Relaxed point defects in NaBiSe2 (R-3m)

Each is one defect in a periodic cell, named by the atoms that it adds and removes. Nearby atoms may have rearranged, and its site needn't be the most stable one. Unless it was free, the lattice is the bulk crystal's, which may come from another functional.

One Bi vacancy (Bi15Na16Se32, net moment 1 μB), relaxed in r2SCAN+rVV10:
63
Lattice="8.3552 -4.8239 -6.9829 0 9.6478 -6.9829 16.7105 9.6478 -6.9829" pbc="T T T"
Se 20.872 12.062 -19.144
Bi 20.813 9.67 -17.441
Bi 18.698 13.088 -17.443
Bi 22.952 13.27 -17.447
Bi 20.869 16.805 -17.402
Se 18.779 10.773 -15.783
Na 20.775 11.982 -14.054
Na 12.544 4.838 -13.953
Na 20.872 4.826 -13.961
Na 22.982 8.437 -13.987
Na 14.576 8.549 -13.97
Na 16.728 12.044 -13.986
Na 16.702 19.284 -13.957
Na 18.923 8.515 -13.88
Na 16.733 4.688 -13.839
Se 10.557 13.249 -12.25
Se 8.356 2.402 -12.175
Se 12.54 2.416 -12.17
Se 6.253 6.037 -12.163
Se 10.44 6.036 -12.174
Se 14.634 6.125 -12.209
Se 18.812 6.082 -12.164
Se 16.721 9.65 -12.176
Se 8.354 9.668 -12.205
Se 14.663 13.264 -12.16
Se 16.711 2.422 -12.13
Se 12.442 9.721 -12.148
Bi 10.482 10.918 -10.644
Bi 14.696 3.53 -10.487
Bi 10.46 3.661 -10.487
Bi 8.376 7.245 -10.465
Bi 16.714 7.219 -10.482
Bi 14.641 10.898 -10.451
Bi 16.69 14.5 -10.528
Bi 12.523 0.103 -10.369
Bi 12.548 7.22 -10.425
Se 8.08 13.588 -10.394
Se 6.297 1.23 -8.77
Se 10.46 1.217 -8.782
Se 8.361 4.847 -8.794
Se 16.705 4.815 -8.778
Se 12.505 4.881 -8.796
Se 14.608 8.449 -8.776
Se 18.811 8.445 -8.767
Se 6.302 8.499 -8.774
Se 10.421 8.491 -8.804
Se 16.712 12.04 -8.785
Se 12.515 12.068 -8.785
Se 14.544 1.279 -8.75
Se 4.235 4.835 -8.732
Na 10.435 -1.212 -6.998
Na 8.4 2.438 -7.008
Na 12.573 2.463 -7.016
Na 2.095 6.018 -6.983
Na 14.609 6.024 -6.982
Na 6.313 6.081 -6.968
Na 10.418 6.069 -6.982
Se 2.118 3.609 -5.177
Se 4.281 0.049 -5.123
Se 6.435 3.649 -5.076
Bi 2.086 1.24 -3.473
Bi 6.251 1.171 -3.511
Se 4.2 2.432 -1.786
